Relaxed point defects in LaFe3Al2 (Cmmm)

Each is one defect in a periodic cell, named by the atoms that it adds and removes. Nearby atoms may have rearranged, and its site needn't be the most stable one. Unless it was free, the lattice is the bulk crystal's, which may come from another functional.

One La vacancy (Al16Fe24La7, net moment 60.2 μB), relaxed in r2SCAN:
47
Lattice="5.5256 0 8.1886 -5.5256 0 8.1886 -5.5256 -9.1003 0" pbc="T T T"
Al -4.164 -6.862 2.011
Al -1.373 -2.226 2.086
La -5.542 -9.092 4.061
Fe -2.796 -7.66 4.058
Fe -5.49 -5.96 4.096
La -2.737 -4.525 4.115
Fe 0.054 -3.12 4.068
Fe -2.783 -1.422 4.151
Fe -2.786 -9.084 6.05
Al -6.895 -6.821 6.142
Al -1.388 -6.824 6.117
Fe 0.01 -4.569 6.136
Al -1.33 -2.272 6.133
Fe -8.315 -9.073 6.156
Al -4.135 -6.829 6.195
Fe -5.502 -4.488 6.166
Al -4.145 -2.181 6.224
Al 1.405 -2.246 6.159
Fe -2.473 -7.883 8.186
Fe -8.386 -7.649 8.186
Fe -0.028 -6.063 8.186
Fe -5.572 -5.91 8.186
La -2.771 -4.496 8.186
La 2.76 -4.517 8.186
Fe 0.053 -3.198 8.186
Fe -5.619 -2.924 8.186
Fe 3.075 -1.212 8.186
Fe -4.562 -0.307 8.186
La -0.018 -0.032 8.186
Al -4.145 -2.181 10.147
Fe -8.315 -9.073 10.216
Al -6.895 -6.821 10.23
Al -4.135 -6.829 10.177
Fe 0.01 -4.569 10.235
Fe -5.502 -4.488 10.205
Al -1.33 -2.272 10.238
Al 1.405 -2.246 10.212
Fe -2.786 -9.084 10.321
Al -1.388 -6.824 10.254
Fe -2.783 -1.422 12.22
La -5.542 -9.092 12.311
Fe -2.796 -7.66 12.314
Fe -5.49 -5.96 12.275
La -2.737 -4.525 12.257
Fe 0.054 -3.12 12.303
Al -1.373 -2.226 14.286
Al -4.164 -6.862 14.36

One Fe vacancy (Al16Fe23La8, net moment 56.9 μB), relaxed in r2SCAN:
47
Lattice="5.5256 0 8.1886 -5.5256 0 8.1886 -5.5256 -9.1003 0" pbc="T T T"
Al -1.384 -2.28 2.031
Al -4.132 -6.824 2.051
La -5.526 -9.092 4.073
Fe -2.763 -7.694 4.094
Fe -5.526 -5.964 4.06
La -2.763 -4.552 4.094
Fe 0 -3.128 4.096
Fe -2.763 -1.411 4.094
Fe -8.299 -9.093 6.142
Fe -2.752 -9.093 6.142
Al -6.905 -6.816 6.129
Al -4.146 -6.816 6.129
Al -1.393 -6.824 6.137
Fe -5.526 -4.548 6.141
Fe 0 -4.502 6.1
Al -1.388 -2.266 6.127
Al 1.388 -2.266 6.127
Al -4.141 -2.28 6.158
La 0 -9.011 8.189
Fe -8.204 -7.699 8.189
Fe -2.847 -7.699 8.189
Fe -5.526 -5.958 8.189
La -2.661 -4.591 8.189
La 2.661 -4.591 8.189
Fe -5.526 -3.164 8.189
Fe 0 -2.985 8.189
Fe -2.762 -1.413 8.189
Fe 2.762 -1.413 8.189
La 0 -0.009 8.189
Fe -8.299 -9.093 10.235
Fe -2.752 -9.093 10.235
Al -6.905 -6.816 10.248
Al -4.146 -6.816 10.248
Al -1.393 -6.824 10.24
Fe -5.526 -4.548 10.236
Al -4.141 -2.28 10.219
Fe 0 -4.502 10.278
Al -1.388 -2.266 10.25
Al 1.388 -2.266 10.25
La -5.526 -9.092 12.304
Fe -2.763 -7.694 12.283
Fe -5.526 -5.964 12.317
La -2.763 -4.552 12.283
Fe 0 -3.128 12.281
Fe -2.763 -1.411 12.283
Al -4.132 -6.824 14.326
Al -1.384 -2.28 14.346

One Al vacancy (Al15Fe24La8, net moment 60 μB), relaxed in r2SCAN:
47
Lattice="5.5256 0 8.1886 -5.5256 0 8.1886 -5.5256 -9.1003 0" pbc="T T T"
La -5.498 -9.062 0.025
La -2.79 -4.589 0.025
Al -1.381 -2.275 2.047
La -5.498 -9.062 4.069
Fe -2.694 -7.69 4.084
Fe -5.595 -5.961 4.084
La -2.79 -4.589 4.069
Fe -0.04 -3.136 4.096
Fe -2.722 -1.415 4.096
Fe -2.761 -9.096 6.131
Al -6.907 -6.825 6.141
Al -4.144 -6.825 6.134
Al -1.381 -6.825 6.141
Fe -5.527 -4.555 6.131
Al -4.144 -2.275 6.141
Al -1.381 -2.275 6.141
Al 1.381 -2.275 6.141
Fe -8.287 -9.096 6.151
Fe -0.002 -4.555 6.151
Fe -8.219 -7.69 8.198
Fe -2.744 -7.683 8.185
Fe -5.544 -5.967 8.185
Fe -0.069 -5.961 8.198
La -2.791 -4.542 8.177
Fe -5.566 -3.136 8.187
Fe 0 -3.148 8.19
Fe -2.762 -1.402 8.19
Fe 2.803 -1.415 8.187
La 0.028 -0.008 8.177
Fe -2.746 -9.095 10.236
Al -6.876 -6.871 10.236
Al -4.144 -6.825 10.236
Al -1.412 -6.78 10.236
Fe -5.543 -4.556 10.236
Fe -0.066 -4.524 10.236
Al -4.158 -2.281 10.236
Al -1.381 -2.275 10.236
Al 1.395 -2.269 10.236
Fe -2.697 -0.027 10.236
Fe -2.744 -7.683 12.287
Fe -5.544 -5.967 12.287
La -2.791 -4.542 12.294
Fe 0 -3.148 12.281
Fe -2.762 -1.402 12.281
La 0.028 -0.008 12.294
Al -4.144 -6.825 14.338
Al -1.381 -2.275 14.331
